Relaxed surfaces of NdCaLiF6 (P3)

Miller indices refer to the conventional cell with roughly a = 5.7 Å, c = 3.7 Å. A slab's termination, or an adsorbate's site, needn't be the most stable one. Unless it was free, the lattice is the bulk crystal's, which may come from another functional.

A (10-11) slab (8 Ca, 48 F, 8 Li and 8 Nd atoms), relaxed in r2SCAN with the first 26 atoms held:
72
Lattice="6.8803 0 0 -2.0388 10.4788 0 0 0 27.509" pbc="T T F"
F 5.082 3.394 11.932
F 0.623 8.633 11.932
Nd 3.94 1.359 11.981
Nd -0.52 6.598 11.981
Ca 0.537 2.931 12.535
Ca 2.957 8.17 12.535
F 6.255 0.939 12.616
F 1.795 6.179 12.616
F 2.027 1.129 13.298
F 4.447 6.368 13.298
F -0.299 4.796 13.606
F 2.121 10.035 13.606
Li 4.467 4.294 13.754
Li 0.007 9.534 13.754
F 2.405 3.797 13.879
F 4.826 9.036 13.879
F 4.465 2.166 14.219
F 0.005 7.406 14.219
F 0.24 2.452 14.929
F 2.661 7.691 14.929
Nd 5.979 0.417 14.978
Nd 1.519 5.656 14.978
Ca 2.575 1.989 15.532
Ca 4.996 7.228 15.532
F 3.834 5.237 15.613
F -0.625 10.476 15.613
F 4.965 5.81 7.93
F 2.884 0.519 8.009
F 0.017 3.126 8.001
F 2.711 9.081 8.151
Li 4.714 0.486 8.438
Nd 1.846 2.299 9.038
F 2.908 4.304 9.01
Nd 4.301 7.618 9.037
F -1.463 9.646 8.992
Ca 5.357 4.05 9.396
F 4.29 2.011 9.536
F -0.32 7.242 9.646
Ca 0.854 9.11 9.559
F 2.36 7.296 10.246
F 0.02 1.931 10.367
F 2.169 0.497 10.626
F 4.504 5.798 10.629
Li 2.407 5.229 10.699
F 2.768 10.045 10.704
F 0.342 4.741 10.759
Li 0.078 0.017 10.87
F 2.403 3.066 11.227
F 4.813 8.387 11.251
F 4.042 0.262 16.226
F -0.391 5.401 16.215
F 1.754 3.844 16.649
F 4.136 9.114 16.665
F 4.31 2.829 16.845
Li -0.374 3.318 16.786
F -0.046 8.04 16.798
Li 1.994 8.617 16.869
F 6.455 1.321 17.153
F 2.05 6.488 17.248
F 4.748 6.667 17.839
Nd 3.621 4.712 17.978
Nd -0.934 9.806 18.104
F 2.11 1.435 18.175
Ca 4.555 1.07 18.444
Ca 0.081 6.252 18.417
F 5.887 4.241 18.481
F 1.429 9.593 18.45
F 1.689 4.707 19.293
Li 1.83 2.831 19.429
F 6.329 0.113 19.464
F 3.671 2.917 19.544
F -0.559 8.067 19.522

A (01-11) slab (4 Ca, 24 F, 4 Li and 4 Nd atoms), relaxed in r2SCAN with the first 14 atoms held:
36
Lattice="5.7716 0 0 2.8858 6.2459 0 0 0 27.3469" pbc="T T F"
F 6.362 2.064 11.747
Ca 2.886 1.925 11.935
Li 5.772 0.008 12.156
Nd 5.772 4.34 12.381
F 2.327 4.241 12.543
F 3.839 0.204 13.141
F 4.456 2.84 13.592
F 4.228 5.631 13.754
F 1.875 2.065 14.173
F 6.362 4.31 14.745
Ca 2.886 4.17 14.933
Li 5.772 2.254 15.153
Nd 2.886 0.34 15.378
F 5.212 0.241 15.54
F 4.252 1.021 7.901
F 4.925 3.91 8.254
F 3.519 6.053 8.885
Ca 5.758 5.991 9.03
Nd 5.707 2.034 9.337
Li 3.23 4.213 9.263
F 2.257 1.988 9.48
F 6.766 4.24 10.123
F 4.417 0.629 10.678
F 4.226 3.386 10.762
F 4.76 6.071 11.237
F 3.825 2.462 16.133
F 1.358 1.619 16.722
F 4.442 5.088 16.686
F 7.521 4.237 17.136
F 3.578 0.338 17.792
Li 5.757 4.346 17.818
Ca 5.851 0.218 18.023
Nd 2.883 2.615 18.35
F 5.18 2.66 18.468
F 3.169 4.642 19.319
F 1.552 1.218 19.445

A (20-21) slab (5 Ca, 30 F, 5 Li and 5 Nd atoms), relaxed in r2SCAN with the first 20 atoms held:
45
Lattice="5.7716 0 0 -2.8858 9.0051 0 0 0 27.3222" pbc="T T F"
Nd 0 0.472 11.403
F 1.932 7.236 11.389
F 1.316 4.715 11.918
F 1.544 1.914 12.617
Ca 2.886 6.126 13.173
F -1.875 8.368 13.191
Li 2.886 0.352 13.326
F -0.59 5.946 13.322
F 3.445 3.744 13.374
F 4.818 1.347 13.468
Nd 0 3.587 13.481
F 1.316 7.831 13.997
F 1.544 5.03 14.696
Ca 0 0.236 15.251
F 1.011 2.478 15.27
F 2.295 0.056 15.401
Li 2.886 3.467 15.404
F -0.953 4.462 15.546
F 3.445 6.859 15.453
Nd 0 6.702 15.56
F -1.56 7.429 7.925
F 2.706 4.12 9.084
Ca -0.111 8.65 9.141
F 2.115 8.716 9.206
Nd 2.868 6.34 9.375
F 0.573 6.414 9.352
F 1.521 1.409 9.84
F -1.388 7.717 10.653
Ca 2.848 3.035 11.05
F 3.919 5.255 11.15
F 3.458 0.611 11.295
F -0.661 2.765 11.281
Li -0.013 6.134 11.251
F 4.425 1.826 16.157
F 1.6 8.171 16.817
F 2.406 3.107 17.265
Ca 0.171 3.352 17.262
F 0.927 5.527 17.313
Li 2.898 6.9 17.315
F -1.1 7.663 17.556
Nd 2.997 0.86 17.708
F 0.77 1.176 18.159
F 4.496 2.555 18.828
F 3.969 0.057 19.555
Li 5.348 1.16 19.562
